Relaxed structures from a DFT study of CO2 adsorbed on bare Ni(111)

They can include metastable forms and reference structures, such as a clean host or a free molecule. Learned potentials proposed many of the starting structures, and made any amorphous part.

A slab (CNi64O2, net moment 49.7 μB), relaxed in r2SCAN+rVV10 with the first 32 atoms held:
67
Lattice="9.8011 0 0 -4.9006 8.488 0 0 0 23" pbc="T T F"
Ni 0 1.415 5
Ni 2.45 1.415 5
Ni 4.901 1.415 5
Ni 7.351 1.415 5
Ni -1.225 3.537 5
Ni 1.225 3.537 5
Ni 3.675 3.537 5
Ni 6.126 3.537 5
Ni -2.45 5.659 5
Ni 0 5.659 5
Ni 2.45 5.659 5
Ni 4.901 5.659 5
Ni -3.675 7.781 5
Ni -1.225 7.781 5
Ni 1.225 7.781 5
Ni 3.675 7.781 5
Ni 1.225 0.707 7.001
Ni 3.675 0.707 7.001
Ni 6.126 0.707 7.001
Ni 8.576 0.707 7.001
Ni 0 2.829 7.001
Ni 2.45 2.829 7.001
Ni 4.901 2.829 7.001
Ni 7.351 2.829 7.001
Ni -1.225 4.951 7.001
Ni 1.225 4.951 7.001
Ni 3.675 4.951 7.001
Ni 6.126 4.951 7.001
Ni -2.45 7.073 7.001
Ni 0 7.073 7.001
Ni 2.45 7.073 7.001
Ni 4.901 7.073 7.001
Ni -1.212 2.114 8.985
Ni 1.238 2.114 8.985
Ni 3.687 2.115 8.987
Ni 6.139 2.114 8.987
Ni -2.432 4.242 8.987
Ni 0.014 4.239 8.979
Ni 2.457 4.242 8.987
Ni 4.913 4.24 8.991
Ni -3.657 6.36 8.994
Ni -1.205 6.362 8.997
Ni 1.23 6.362 8.996
Ni 3.681 6.36 8.994
Ni -4.888 8.479 8.987
Ni -2.418 8.469 9.022
Ni 0.012 8.475 8.995
Ni 2.444 8.468 9.023
Ni 0.019 1.405 10.971
Ni 2.461 1.423 10.974
Ni 7.379 1.423 10.972
Ni 4.919 1.471 10.956
Ni -1.209 3.519 10.97
Ni 1.247 3.517 10.97
Ni 3.692 3.541 10.977
Ni 6.148 3.541 10.976
Ni -2.45 5.643 10.977
Ni 0.02 5.594 11.004
Ni 2.488 5.641 10.977
Ni 4.92 5.655 10.98
Ni -3.663 7.775 10.978
Ni -1.218 7.806 11.048
Ni 1.252 7.804 11.046
Ni 3.702 7.776 10.976
O 0.013 7.579 12.627
C 0.046 6.255 12.762
O 0.082 5.603 13.762

A slab (CNi64O2, net moment 49.6 μB), relaxed in r2SCAN+rVV10 with the first 32 atoms held:
67
Lattice="9.8011 0 0 -4.9006 8.488 0 0 0 23" pbc="T T F"
Ni 0 1.415 5
Ni 2.45 1.415 5
Ni 4.901 1.415 5
Ni 7.351 1.415 5
Ni -1.225 3.537 5
Ni 1.225 3.537 5
Ni 3.675 3.537 5
Ni 6.126 3.537 5
Ni -2.45 5.659 5
Ni 0 5.659 5
Ni 2.45 5.659 5
Ni 4.901 5.659 5
Ni -3.675 7.781 5
Ni -1.225 7.781 5
Ni 1.225 7.781 5
Ni 3.675 7.781 5
Ni 1.225 0.707 7.001
Ni 3.675 0.707 7.001
Ni 6.126 0.707 7.001
Ni 8.576 0.707 7.001
Ni 0 2.829 7.001
Ni 2.45 2.829 7.001
Ni 4.901 2.829 7.001
Ni 7.351 2.829 7.001
Ni -1.225 4.951 7.001
Ni 1.225 4.951 7.001
Ni 3.675 4.951 7.001
Ni 6.126 4.951 7.001
Ni -2.45 7.073 7.001
Ni 0 7.073 7.001
Ni 2.45 7.073 7.001
Ni 4.901 7.073 7.001
Ni 7.365 0 8.986
Ni -1.21 2.142 9.035
Ni 1.24 2.11 8.993
Ni 3.69 2.111 8.992
Ni 6.139 2.111 8.993
Ni -2.431 4.232 8.987
Ni 0.003 4.233 8.999
Ni 2.461 4.236 8.986
Ni 4.918 4.237 8.986
Ni -3.664 6.361 8.971
Ni -1.214 6.36 8.978
Ni 1.236 6.359 8.973
Ni 3.692 6.362 8.983
Ni -4.883 8.486 8.986
Ni -2.42 8.47 9.022
Ni -0.003 8.47 9.022
Ni -2.454 5.646 10.929
Ni 0.074 5.645 10.925
Ni 0.024 1.399 10.984
Ni 2.474 1.401 10.984
Ni 4.919 1.401 10.984
Ni 7.37 1.398 10.981
Ni 1.277 3.507 10.971
Ni 3.697 3.523 10.977
Ni 6.116 3.508 10.969
Ni 2.486 5.645 10.962
Ni 4.912 5.645 10.961
Ni -3.68 7.774 10.962
Ni 1.275 7.78 10.964
Ni 3.698 7.77 10.973
Ni -1.206 3.527 11.136
Ni -1.209 7.751 11.145
C -1.402 5.602 12.495
O -1.219 4.456 12.99
O -1.169 6.756 12.963

A slab (CNi64O2, net moment 50.4 μB), relaxed in r2SCAN+rVV10 with the first 32 atoms held:
67
Lattice="9.8011 0 0 -4.9006 8.488 0 0 0 23" pbc="T T F"
Ni 0 1.415 5
Ni 2.45 1.415 5
Ni 4.901 1.415 5
Ni 7.351 1.415 5
Ni -1.225 3.537 5
Ni 1.225 3.537 5
Ni 3.675 3.537 5
Ni 6.126 3.537 5
Ni -2.45 5.659 5
Ni 0 5.659 5
Ni 2.45 5.659 5
Ni 4.901 5.659 5
Ni -3.675 7.781 5
Ni -1.225 7.781 5
Ni 1.225 7.781 5
Ni 3.675 7.781 5
Ni 1.225 0.707 7.001
Ni 3.675 0.707 7.001
Ni 6.126 0.707 7.001
Ni 8.576 0.707 7.001
Ni 0 2.829 7.001
Ni 2.45 2.829 7.001
Ni 4.901 2.829 7.001
Ni 7.351 2.829 7.001
Ni -1.225 4.951 7.001
Ni 1.225 4.951 7.001
Ni 3.675 4.951 7.001
Ni 6.126 4.951 7.001
Ni -2.45 7.073 7.001
Ni 0 7.073 7.001
Ni 2.45 7.073 7.001
Ni 4.901 7.073 7.001
Ni -1.212 2.114 8.992
Ni 1.238 2.114 8.99
Ni 3.688 2.114 8.992
Ni 6.139 2.114 8.992
Ni -2.437 4.236 8.993
Ni 0.013 4.237 8.993
Ni 2.463 4.237 8.993
Ni 4.913 4.236 8.993
Ni -3.663 6.359 8.992
Ni -1.213 6.359 8.992
Ni 1.238 6.357 8.997
Ni 3.689 6.359 8.992
Ni -4.888 8.48 8.992
Ni -2.437 8.481 8.992
Ni 0.012 8.48 8.991
Ni 2.464 8.48 8.991
Ni 0.02 1.404 10.978
Ni 2.47 1.404 10.978
Ni 4.921 1.403 10.978
Ni 7.37 1.403 10.978
Ni -1.206 3.524 10.978
Ni 1.245 3.522 10.973
Ni 3.696 3.523 10.978
Ni 6.146 3.524 10.978
Ni -2.432 5.647 10.977
Ni 0.017 5.647 10.984
Ni 2.473 5.647 10.984
Ni 4.922 5.647 10.977
Ni -3.656 7.77 10.978
Ni -1.205 7.771 10.977
Ni 1.245 7.772 10.973
Ni 3.695 7.771 10.977
O 0.094 5.655 14.057
C 1.256 5.653 14.053
O 2.418 5.652 14.056

A slab (CNi64O2, net moment 49.7 μB), relaxed in r2SCAN+rVV10 with the first 32 atoms held:
67
Lattice="9.8011 0 0 -4.9006 8.488 0 0 0 23" pbc="T T F"
Ni 0 1.415 5
Ni 2.45 1.415 5
Ni 4.901 1.415 5
Ni 7.351 1.415 5
Ni -1.225 3.537 5
Ni 1.225 3.537 5
Ni 3.675 3.537 5
Ni 6.126 3.537 5
Ni -2.45 5.659 5
Ni 0 5.659 5
Ni 2.45 5.659 5
Ni 4.901 5.659 5
Ni -3.675 7.781 5
Ni -1.225 7.781 5
Ni 1.225 7.781 5
Ni 3.675 7.781 5
Ni 1.225 0.707 7.001
Ni 3.675 0.707 7.001
Ni 6.126 0.707 7.001
Ni 8.576 0.707 7.001
Ni 0 2.829 7.001
Ni 2.45 2.829 7.001
Ni 4.901 2.829 7.001
Ni 7.351 2.829 7.001
Ni -1.225 4.951 7.001
Ni 1.225 4.951 7.001
Ni 3.675 4.951 7.001
Ni 6.126 4.951 7.001
Ni -2.45 7.073 7.001
Ni 0 7.073 7.001
Ni 2.45 7.073 7.001
Ni 4.901 7.073 7.001
Ni -1.206 2.113 8.986
Ni 1.234 2.12 8.989
Ni 3.688 2.115 8.985
Ni 6.143 2.114 8.982
Ni -2.432 4.233 8.967
Ni 2.46 4.241 8.994
Ni 4.919 4.242 8.985
Ni 0.011 4.252 9.01
Ni 1.22 6.348 9.026
Ni -3.662 6.366 8.988
Ni -1.216 6.359 8.986
Ni 3.687 6.359 8.994
Ni -4.86 8.464 9.034
Ni -2.449 8.479 8.988
Ni 0.001 8.472 9.009
Ni 2.467 8.475 8.985
Ni -2.452 5.591 10.936
Ni 0.02 1.409 10.981
Ni 4.936 1.433 10.968
Ni 7.374 1.402 10.973
Ni 2.467 1.468 10.957
Ni -1.213 3.492 10.96
Ni 1.247 3.534 10.98
Ni 3.699 3.54 10.976
Ni 6.139 3.517 10.966
Ni 4.897 5.639 10.974
Ni 2.471 5.653 10.987
Ni 1.271 7.792 10.972
Ni 3.699 7.772 10.983
Ni -1.189 7.855 10.971
Ni 0.014 5.646 11.117
Ni -3.645 7.776 11.106
C -1.723 6.372 12.458
O -2.351 7.479 12.726
O -0.751 5.873 13.065

A slab (CNi64O2, net moment 39.1 μB), relaxed in rev-vdW-DF2 with the first 32 atoms held:
67
Lattice="9.8913 0 0 -4.9457 8.5661 0 0 0 23.2116" pbc="T T F"
Ni 0 1.428 5.046
Ni 2.472 1.428 5.046
Ni 4.946 1.428 5.046
Ni 7.419 1.428 5.046
Ni -1.236 3.57 5.046
Ni 1.236 3.57 5.046
Ni 3.709 3.57 5.046
Ni 6.182 3.57 5.046
Ni -2.473 5.711 5.046
Ni 0 5.711 5.046
Ni 2.473 5.711 5.046
Ni 4.946 5.711 5.046
Ni -3.709 7.853 5.046
Ni -1.236 7.853 5.046
Ni 1.236 7.853 5.046
Ni 3.709 7.853 5.046
Ni 1.236 0.714 7.065
Ni 3.709 0.714 7.065
Ni 6.182 0.714 7.065
Ni 8.655 0.714 7.065
Ni 0 2.855 7.065
Ni 2.472 2.855 7.065
Ni 4.946 2.855 7.065
Ni 7.419 2.855 7.065
Ni -1.236 4.997 7.065
Ni 1.236 4.997 7.065
Ni 3.709 4.997 7.065
Ni 6.182 4.997 7.065
Ni -2.473 7.138 7.065
Ni 0 7.138 7.065
Ni 2.473 7.138 7.065
Ni 4.946 7.138 7.065
Ni -1.226 2.135 9.072
Ni 1.234 2.144 9.076
Ni 3.712 2.136 9.072
Ni 6.19 2.136 9.07
Ni -2.467 4.275 9.056
Ni 0.001 4.303 9.114
Ni 2.474 4.282 9.078
Ni 4.951 4.282 9.072
Ni -3.71 6.433 9.08
Ni -1.232 6.421 9.062
Ni 1.219 6.413 9.113
Ni 3.705 6.424 9.076
Ni -4.919 8.55 9.13
Ni -2.481 8.562 9.078
Ni 0.01 8.564 9.056
Ni 2.483 8.559 9.072
Ni -2.484 5.687 11.033
Ni -1.223 7.872 11.033
Ni -0.001 1.435 11.081
Ni 4.95 1.433 11.06
Ni 7.42 1.426 11.072
Ni 2.473 1.454 11.059
Ni -1.243 3.544 11.061
Ni 1.241 3.57 11.079
Ni 3.712 3.567 11.075
Ni 6.179 3.562 11.06
Ni 2.475 5.705 11.079
Ni 4.922 5.696 11.059
Ni 3.702 7.849 11.081
Ni 1.254 7.87 11.06
Ni -3.718 7.857 11.248
Ni 0.001 5.71 11.257
C -1.862 6.798 12.566
O -0.859 6.207 13.081
O -2.875 7.37 13.081

A slab (CNi64O2, net moment 39.4 μB), relaxed in vdW-DF2 with the first 32 atoms held:
67
Lattice="10.2343 0 0 -5.1172 8.8632 0 0 0 24.0166" pbc="T T F"
Ni 0 1.478 5.221
Ni 2.558 1.478 5.221
Ni 5.118 1.478 5.221
Ni 7.676 1.478 5.221
Ni -1.279 3.693 5.221
Ni 1.279 3.693 5.221
Ni 3.837 3.693 5.221
Ni 6.397 3.693 5.221
Ni -2.558 5.909 5.221
Ni 0 5.909 5.221
Ni 2.558 5.909 5.221
Ni 5.118 5.909 5.221
Ni -3.837 8.125 5.221
Ni -1.279 8.125 5.221
Ni 1.279 8.125 5.221
Ni 3.837 8.125 5.221
Ni 1.279 0.738 7.31
Ni 3.837 0.738 7.31
Ni 6.397 0.738 7.31
Ni 8.955 0.738 7.31
Ni 0 2.954 7.31
Ni 2.558 2.954 7.31
Ni 5.118 2.954 7.31
Ni 7.676 2.954 7.31
Ni -1.279 5.17 7.31
Ni 1.279 5.17 7.31
Ni 3.837 5.17 7.31
Ni 6.397 5.17 7.31
Ni -2.558 7.386 7.31
Ni 0 7.386 7.31
Ni 2.558 7.386 7.31
Ni 5.118 7.386 7.31
Ni 5.125 0.002 9.366
Ni -1.27 2.212 9.383
Ni 1.274 2.221 9.388
Ni 3.838 2.215 9.384
Ni 6.405 2.218 9.383
Ni -2.556 4.432 9.374
Ni 2.556 4.434 9.392
Ni 5.12 4.434 9.384
Ni -0.001 4.456 9.427
Ni -1.28 6.646 9.382
Ni 1.256 6.635 9.437
Ni 3.83 6.65 9.389
Ni -3.842 6.655 9.392
Ni -2.573 8.859 9.396
Ni 2.569 8.86 9.383
Ni -5.088 8.846 9.454
Ni 2.554 1.514 11.441
Ni 5.124 1.5 11.445
Ni -1.293 3.667 11.438
Ni 6.39 3.691 11.445
Ni -2.571 5.892 11.442
Ni 5.083 5.895 11.438
Ni 1.3 8.149 11.445
Ni -1.242 8.192 11.38
Ni -0.003 1.488 11.468
Ni 7.675 1.481 11.456
Ni 1.279 3.698 11.464
Ni 3.836 3.697 11.46
Ni 2.553 5.908 11.468
Ni 3.823 8.127 11.466
Ni -3.861 8.13 11.647
Ni -0.004 5.909 11.653
C -2.084 6.782 13.111
O -0.984 6.371 13.58
O -2.991 7.539 13.563
